Relaxed crystal structures

Y3MoO7 (C2221), relaxed in r2SCAN+U:
{"group": "C222_1", "cell": {"a": 7.446, "b": 10.436, "c": 7.406}, "sites": [["Y", "4a", 0.0251, 0, 0], ["Y", "8c", 0.2321, 0.2675, 0.7545], ["Mo", "4a", 0.5017, 0, 0], ["O", "4b", 0, 0.1306, 0.25], ["O", "4b", 0, 0.5727, 0.25], ["O", "4b", 0, 0.8631, 0.25], ["O", "8c", 0.1872, 0.375, 0.0354], ["O", "8c", 0.2026, 0.3782, 0.4736]]}

Y2WMoO6 (P21/c), relaxed in r2SCAN+U:
{"group": "P2_1/n", "cell": {"a": 5.432, "b": 5.825, "c": 7.824, "beta": 89.66}, "sites": [["Y", "4e", 0.9795, 0.0677, 0.2485], ["Mo", "2b", 0.5, 0, 0], ["W", "2c", 0.5, 0, 0.5], ["O", "4e", 0.1383, 0.432, 0.2496], ["O", "4e", 0.6836, 0.3072, 0.0681], ["O", "4e", 0.6818, 0.3105, 0.4368]]}

La2WMoO6 (P21/c), relaxed in r2SCAN+U:
{"group": "P2_1/n", "cell": {"a": 5.668, "b": 5.876, "c": 8.094, "beta": 89.99}, "sites": [["La", "4e", 0.9871, 0.0521, 0.2498], ["Mo", "2b", 0.5, 0, 0], ["W", "2c", 0.5, 0, 0.5], ["O", "4e", 0.1029, 0.46, 0.25], ["O", "4e", 0.6986, 0.2975, 0.0537], ["O", "4e", 0.6979, 0.2984, 0.4479]]}

ScMoO3 (R3c), relaxed in r2SCAN+U:
{"group": "R3c", "cell": {"a": 5.346, "c": 14.425}, "sites": [["Sc", "6a", 0, 0, 0.293], ["Mo", "6a", 0, 0, -0.0028], ["O", "18b", 0.0309, 0.3672, 0.0665]]}

Y6WMo5O18 (P21), relaxed in r2SCAN+U:
{"group": "P2_1", "cell": {"a": 16.298, "b": 5.808, "c": 7.843, "beta": 90.12}, "sites": [["Y", "2a", 0.2432, 0.068, -0.0029], ["Y", "2a", 0.5764, 0.0679, 0.0019], ["Y", "2a", 0.9097, 0.0679, 0.0023], ["Y", "2a", 0.257, 0.9323, 0.5005], ["Y", "2a", 0.5902, 0.9321, 0.5007], ["Y", "2a", 0.9235, 0.9329, 0.4975], ["W", "2a", 0.083, 0.0007, 0.7482], ["Mo", "2a", 0.0838, 0.0001, 0.248], ["Mo", "2a", 0.417, -0.0001, 0.7504], ["Mo", "2a", 0.75, 0, 0.7515], ["Mo", "2a", 0.4164, 0.0001, 0.2503], ["Mo", "2a", 0.7498, 0.0003, 0.2516], ["O", "2a", 0.2958, 0.4345, -0.0011], ["O", "2a", 0.629, 0.4345, -0.0002], ["O", "2a", 0.9626, 0.4334, 0.0018], ["O", "2a", 0.2043, 0.5662, 0.4982], ["O", "2a", 0.5376, 0.5655, 0.4995], ["O", "2a", 0.8706, 0.5671, 0.5018], ["O", "2a", 0.1431, 0.3134, 0.809], ["O", "2a", 0.4786, 0.3076, 0.8172], ["O", "2a", 0.8116, 0.3069, 0.8214], ["O", "2a", 0.1459, 0.3052, 0.1765], ["O", "2a", 0.4772, 0.3096, 0.1837], ["O", "2a", 0.8106, 0.3101, 0.188], ["O", "2a", 0.0227, 0.6925, 0.3177], ["O", "2a", 0.3545, 0.6937, 0.319], ["O", "2a", 0.689, 0.69, 0.3149], ["O", "2a", 0.0215, 0.6916, 0.6852], ["O", "2a", 0.3567, 0.689, 0.6856], ["O", "2a", 0.6885, 0.6928, 0.6817]]}

Sm6WMo5O18 (P21), relaxed in r2SCAN+U:
{"group": "P2_1", "cell": {"a": 16.505, "b": 5.873, "c": 7.936, "beta": 90.07}, "sites": [["Sm", "2a", 0.2433, 0.0614, -0.0008], ["Sm", "2a", 0.5766, 0.0612, 0.0003], ["Sm", "2a", 0.9099, 0.061, 0.001], ["Sm", "2a", 0.2569, 0.9285, 0.4993], ["Sm", "2a", 0.59, 0.9283, 0.5003], ["Sm", "2a", 0.9233, 0.9289, 0.4999], ["W", "2a", 0.0833, -0.005, 0.7494], ["Mo", "2a", 0.0834, -0.005, 0.2494], ["Mo", "2a", 0.4167, -0.0052, 0.7499], ["Mo", "2a", 0.75, -0.0051, 0.7507], ["Mo", "2a", 0.4167, -0.0052, 0.2498], ["Mo", "2a", 0.7499, -0.0051, 0.2508], ["O", "2a", 0.2915, 0.4411, -0.0005], ["O", "2a", 0.6249, 0.441, 0.0002], ["O", "2a", 0.9584, 0.4399, 0.0005], ["O", "2a", 0.2085, 0.5491, 0.4991], ["O", "2a", 0.5419, 0.5484, 0.5], ["O", "2a", 0.8749, 0.5497, 0.5006], ["O", "2a", 0.1459, 0.3005, 0.8088], ["O", "2a", 0.4795, 0.2993, 0.8113], ["O", "2a", 0.8127, 0.2994, 0.8123], ["O", "2a", 0.1463, 0.2989, 0.187], ["O", "2a", 0.4794, 0.2994, 0.1886], ["O", "2a", 0.8127, 0.2987, 0.1895], ["O", "2a", 0.0204, 0.692, 0.3122], ["O", "2a", 0.3539, 0.6904, 0.3112], ["O", "2a", 0.6873, 0.6899, 0.3115], ["O", "2a", 0.0207, 0.6897, 0.69], ["O", "2a", 0.3541, 0.69, 0.6885], ["O", "2a", 0.6872, 0.6904, 0.689]]}

Y8WMo7O24 (P1), relaxed in r2SCAN+U:
{"group": "P1", "cell": {"a": 10.864, "b": 11.614, "c": 7.845, "alpha": 90, "beta": 90.09, "gamma": 90}, "sites": [["Y", "1a", 0.4895, 0.034, 0.25], ["Y", "1a", 0.9895, 0.0339, 0.2531], ["Y", "1a", 0.4896, 0.5341, 0.2508], ["Y", "1a", 0.9896, 0.5342, 0.2518], ["Y", "1a", 0.0103, 0.4666, 0.7489], ["Y", "1a", 0.5104, 0.4663, 0.7511], ["Y", "1a", 0.0103, 0.9661, 0.751], ["Y", "1a", 0.5103, 0.9661, 0.7513], ["Y", "1a", 0.2396, 0.2167, 0.7522], ["Y", "1a", 0.7394, 0.2161, 0.7505], ["Y", "1a", 0.2396, 0.7161, 0.7515], ["Y", "1a", 0.7396, 0.7162, 0.7513], ["Y", "1a", 0.2603, 0.2844, 0.2507], ["Y", "1a", 0.7602, 0.284, 0.2517], ["Y", "1a", 0.2604, 0.7837, 0.2488], ["Y", "1a", 0.7604, 0.7841, 0.2512], ["W", "1a", 0.2498, 0.0003, 0.0002], ["W", "1a", 0.0001, 0.2502, 0.5014], ["Mo", "1a", 0.2499, -0.0001, 0.5001], ["Mo", "1a", -0.0004, 0.2503, 0.0015], ["Mo", "1a", 0.7502, 0.0001, 0.0017], ["Mo", "1a", 0.2497, 0.5002, 0.0003], ["Mo", "1a", 0.75, 0.5, 0.0018], ["Mo", "1a", 0.7495, 0, 0.5017], ["Mo", "1a", 0.2504, 0.5003, 0.5003], ["Mo", "1a", 0.7499, 0.5004, 0.5018], ["Mo", "1a", 0.4999, 0.2503, 0.0003], ["Mo", "1a", 0, 0.75, 0.0017], ["Mo", "1a", 0.5003, 0.75, 0.0005], ["Mo", "1a", 0.4999, 0.25, 0.5003], ["Mo", "1a", 0, 0.7503, 0.5017], ["Mo", "1a", 0.4998, 0.7501, 0.5005], ["O", "1a", 0.0689, 0.2169, 0.2513], ["O", "1a", 0.5684, 0.2173, 0.2504], ["O", "1a", 0.0685, 0.7173, 0.2519], ["O", "1a", 0.5687, 0.7174, 0.2508], ["O", "1a", 0.4314, 0.2831, 0.75], ["O", "1a", 0.9309, 0.2835, 0.7515], ["O", "1a", 0.4313, 0.7829, 0.7505], ["O", "1a", 0.9314, 0.7829, 0.7516], ["O", "1a", 0.3187, 0.0335, 0.7501], ["O", "1a", 0.8185, 0.0329, 0.7517], ["O", "1a", 0.3187, 0.5329, 0.7505], ["O", "1a", 0.8185, 0.5331, 0.7521], ["O", "1a", 0.1813, 0.4675, 0.2503], ["O", "1a", 0.6814, 0.4674, 0.2516], ["O", "1a", 0.1811, 0.9667, 0.2501], ["O", "1a", 0.6812, 0.9673, 0.2514], ["O", "1a", 0.34, 0.1564, 0.063], ["O", "1a", 0.8423, 0.1539, 0.0699], ["O", "1a", 0.3423, 0.6541, 0.0666], ["O", "1a", 0.842, 0.6542, 0.0688], ["O", "1a", 0.3427, 0.1534, 0.4307], ["O", "1a", 0.841, 0.1547, 0.4364], ["O", "1a", 0.3419, 0.6544, 0.4328], ["O", "1a", 0.8416, 0.6547, 0.4353], ["O", "1a", 0.1592, 0.3456, 0.5662], ["O", "1a", 0.6581, 0.3459, 0.5675], ["O", "1a", 0.1573, 0.8468, 0.5704], ["O", "1a", 0.6576, 0.846, 0.5685], ["O", "1a", 0.1566, 0.347, 0.9327], ["O", "1a", 0.6584, 0.3456, 0.9343], ["O", "1a", 0.1593, 0.8445, 0.9377], ["O", "1a", 0.6586, 0.8457, 0.9348], ["O", "1a", 0.0925, 0.0973, 0.9315], ["O", "1a", 0.5915, 0.0955, 0.9351], ["O", "1a", 0.0912, 0.5956, 0.9343], ["O", "1a", 0.5924, 0.596, 0.9337], ["O", "1a", 0.0904, 0.0943, 0.5639], ["O", "1a", 0.5916, 0.0959, 0.5684], ["O", "1a", 0.093, 0.5967, 0.5682], ["O", "1a", 0.5913, 0.5956, 0.5672], ["O", "1a", 0.4079, 0.404, 0.4327], ["O", "1a", 0.9102, 0.4066, 0.4399], ["O", "1a", 0.4079, 0.9042, 0.4328], ["O", "1a", 0.9072, 0.904, 0.4347], ["O", "1a", 0.4084, 0.4048, 0.0664], ["O", "1a", 0.9066, 0.4031, 0.0724], ["O", "1a", 0.4084, 0.9043, 0.0662], ["O", "1a", 0.9087, 0.9047, 0.0681]]}

Er8WMo7O24 (P1), relaxed in r2SCAN+U:
{"group": "P1", "cell": {"a": 10.794, "b": 11.535, "c": 7.803, "alpha": 89.99, "beta": 90.1, "gamma": 89.87}, "sites": [["Er", "1a", 0.4895, 0.034, 0.25], ["Er", "1a", 0.9895, 0.0343, 0.2672], ["Er", "1a", 0.4903, 0.5361, 0.256], ["Er", "1a", 0.9902, 0.5363, 0.26], ["Er", "1a", 0.0106, 0.4688, 0.7487], ["Er", "1a", 0.5112, 0.4683, 0.7649], ["Er", "1a", 0.0101, 0.9668, 0.757], ["Er", "1a", 0.5096, 0.9667, 0.7594], ["Er", "1a", 0.2422, 0.2199, 0.7647], ["Er", "1a", 0.7413, 0.2183, 0.7515], ["Er", "1a", 0.2388, 0.7169, 0.7569], ["Er", "1a", 0.739, 0.7172, 0.7603], ["Er", "1a", 0.2589, 0.2848, 0.2636], ["Er", "1a", 0.758, 0.2836, 0.252], ["Er", "1a", 0.2616, 0.7852, 0.2525], ["Er", "1a", 0.7616, 0.7855, 0.259], ["W", "1a", 0.2486, 0.0031, 0.0037], ["W", "1a", 0.0001, 0.2514, 0.5079], ["Mo", "1a", 0.2494, 0.0011, 0.5037], ["Mo", "1a", -0.0002, 0.2517, 0.0078], ["Mo", "1a", 0.7503, 0.001, 0.0119], ["Mo", "1a", 0.2502, 0.5016, 0.0034], ["Mo", "1a", 0.752, 0.5, 0.0123], ["Mo", "1a", 0.7479, 0.0022, 0.5121], ["Mo", "1a", 0.2522, 0.5007, 0.5033], ["Mo", "1a", 0.7505, 0.5018, 0.512], ["Mo", "1a", 0.5, 0.2514, 0.0072], ["Mo", "1a", 0.0005, 0.7513, 0.0085], ["Mo", "1a", 0.5007, 0.7511, 0.0075], ["Mo", "1a", 0.5, 0.2512, 0.5071], ["Mo", "1a", 0.0001, 0.7516, 0.5085], ["Mo", "1a", 0.4999, 0.7514, 0.5076], ["O", "1a", 0.0709, 0.2161, 0.2572], ["O", "1a", 0.5697, 0.216, 0.2578], ["O", "1a", 0.0718, 0.7172, 0.2587], ["O", "1a", 0.5719, 0.7172, 0.258], ["O", "1a", 0.4308, 0.2868, 0.7565], ["O", "1a", 0.9291, 0.2869, 0.7583], ["O", "1a", 0.4285, 0.7855, 0.7576], ["O", "1a", 0.9286, 0.7857, 0.7584], ["O", "1a", 0.3203, 0.0372, 0.7535], ["O", "1a", 0.8205, 0.0361, 0.7619], ["O", "1a", 0.322, 0.5358, 0.7533], ["O", "1a", 0.8214, 0.536, 0.7627], ["O", "1a", 0.1797, 0.467, 0.2533], ["O", "1a", 0.6799, 0.4664, 0.2619], ["O", "1a", 0.1786, 0.9661, 0.2533], ["O", "1a", 0.6786, 0.9667, 0.2621], ["O", "1a", 0.3306, 0.1669, 0.0587], ["O", "1a", 0.848, 0.1504, 0.0895], ["O", "1a", 0.342, 0.6555, 0.0733], ["O", "1a", 0.8425, 0.6556, 0.0797], ["O", "1a", 0.348, 0.15, 0.4245], ["O", "1a", 0.8318, 0.1647, 0.4541], ["O", "1a", 0.3421, 0.656, 0.4344], ["O", "1a", 0.8412, 0.6563, 0.4413], ["O", "1a", 0.1687, 0.338, 0.5608], ["O", "1a", 0.6528, 0.3519, 0.5875], ["O", "1a", 0.1575, 0.8481, 0.5793], ["O", "1a", 0.6573, 0.8474, 0.5814], ["O", "1a", 0.151, 0.3534, 0.9252], ["O", "1a", 0.6676, 0.338, 0.9524], ["O", "1a", 0.1609, 0.8449, 0.942], ["O", "1a", 0.6603, 0.8458, 0.9431], ["O", "1a", 0.095, 0.102, 0.9221], ["O", "1a", 0.5818, 0.0881, 0.9563], ["O", "1a", 0.0896, 0.5957, 0.938], ["O", "1a", 0.5963, 0.5984, 0.9387], ["O", "1a", 0.0791, 0.0863, 0.5549], ["O", "1a", 0.5935, 0.1001, 0.5902], ["O", "1a", 0.0973, 0.5997, 0.5779], ["O", "1a", 0.5896, 0.5953, 0.5772], ["O", "1a", 0.4065, 0.4026, 0.425], ["O", "1a", 0.9207, 0.4165, 0.4609], ["O", "1a", 0.4101, 0.9072, 0.4377], ["O", "1a", 0.9026, 0.9029, 0.4374], ["O", "1a", 0.4179, 0.4138, 0.0597], ["O", "1a", 0.9055, 0.4016, 0.0938], ["O", "1a", 0.4044, 0.9035, 0.0764], ["O", "1a", 0.9119, 0.908, 0.0765]]}

Er8WMo7O24 (P21/c), relaxed in r2SCAN+U:
{"group": "P2_1/c", "cell": {"a": 11.531, "b": 7.805, "c": 10.797, "beta": 90.1}, "sites": [["Er", "4e", 0.0327, 0.2448, 0.741], ["Er", "4e", 0.2174, 0.7409, 0.4899], ["Er", "4e", 0.2848, 0.245, 0.0095], ["Er", "4e", 0.4658, 0.7483, 0.2617], ["W", "2a", 0, 0, 0], ["Mo", "2b", 0.5, 0, 0], ["Mo", "2c", 0, 0, 0.5], ["Mo", "2d", 0.5, 0, 0.5], ["Mo", "4e", 0.2486, 0.0065, 0.7475], ["Mo", "4e", 0.2507, 0.5063, 0.7503], ["O", "4e", 0.0355, 0.7493, 0.0708], ["O", "4e", 0.0857, 0.5509, 0.3308], ["O", "4e", 0.1017, 0.5841, 0.8489], ["O", "4e", 0.1509, 0.0856, 0.5931], ["O", "4e", 0.1636, 0.0479, 0.0819], ["O", "4e", 0.2152, 0.2437, 0.3202], ["O", "4e", 0.2847, 0.7433, 0.1787], ["O", "4e", 0.3461, 0.5642, 0.4048], ["O", "4e", 0.3461, 0.5752, 0.9089], ["O", "4e", 0.4026, 0.0764, 0.6557], ["O", "4e", 0.4065, 0.0624, 0.1609], ["O", "4e", 0.466, 0.2497, 0.4282]]}

Er8WMo7O24 (P-1), relaxed in r2SCAN+U:
{"group": "P-1", "cell": {"a": 10.79, "b": 11.535, "c": 7.804, "alpha": 90.02, "beta": 90.07, "gamma": 90.08}, "sites": [["Er", "2i", 0.4907, 0.7835, 0.7443], ["Er", "2i", 0.9918, 0.7822, 0.7561], ["Er", "2i", 0.4894, 0.2845, 0.7434], ["Er", "2i", 0.9896, 0.2848, 0.7572], ["Er", "2i", 0.2396, 0.9662, 0.2539], ["Er", "2i", 0.7395, 0.9663, 0.2447], ["Er", "2i", 0.2389, 0.4658, 0.2474], ["Er", "2i", 0.7385, 0.4661, 0.2521], ["W", "1a", 0, 0, 0], ["W", "1b", 0, 0, 0.5], ["Mo", "1f", 0.5, 0, 0.5], ["Mo", "1c", 0, 0.5, 0], ["Mo", "1d", 0.5, 0, 0], ["Mo", "1e", 0.5, 0.5, 0], ["Mo", "1g", 0, 0.5, 0.5], ["Mo", "1h", 0.5, 0.5, 0.5], ["Mo", "2i", 0.249, 0.7511, 0.4943], ["Mo", "2i", 0.2517, 0.7492, 0.9946], ["Mo", "2i", 0.7515, 0.7494, 0.5059], ["Mo", "2i", 0.7487, 0.7515, 0.0059], ["O", "2i", 0.0715, 0.9642, 0.7496], ["O", "2i", 0.5712, 0.9655, 0.7507], ["O", "2i", 0.0715, 0.4659, 0.7498], ["O", "2i", 0.5714, 0.4658, 0.7503], ["O", "2i", 0.3214, 0.7848, 0.2446], ["O", "2i", 0.8214, 0.7848, 0.2562], ["O", "2i", 0.3206, 0.2845, 0.2442], ["O", "2i", 0.8198, 0.2851, 0.2557], ["O", "2i", 0.332, 0.9133, 0.5533], ["O", "2i", 0.85, 0.8976, 0.5873], ["O", "2i", 0.34, 0.4057, 0.5651], ["O", "2i", 0.8423, 0.4039, 0.5741], ["O", "2i", 0.3492, 0.8983, 0.9161], ["O", "2i", 0.8294, 0.9153, 0.9516], ["O", "2i", 0.3418, 0.4041, 0.9274], ["O", "2i", 0.8397, 0.4061, 0.9355], ["O", "2i", 0.0911, 0.8462, 0.4215], ["O", "2i", 0.5886, 0.8417, 0.4426], ["O", "2i", 0.0927, 0.3483, 0.4205], ["O", "2i", 0.5902, 0.3428, 0.44], ["O", "2i", 0.0883, 0.8411, 0.0559], ["O", "2i", 0.591, 0.8464, 0.0786], ["O", "2i", 0.0901, 0.3423, 0.0587], ["O", "2i", 0.592, 0.3476, 0.0782]]}
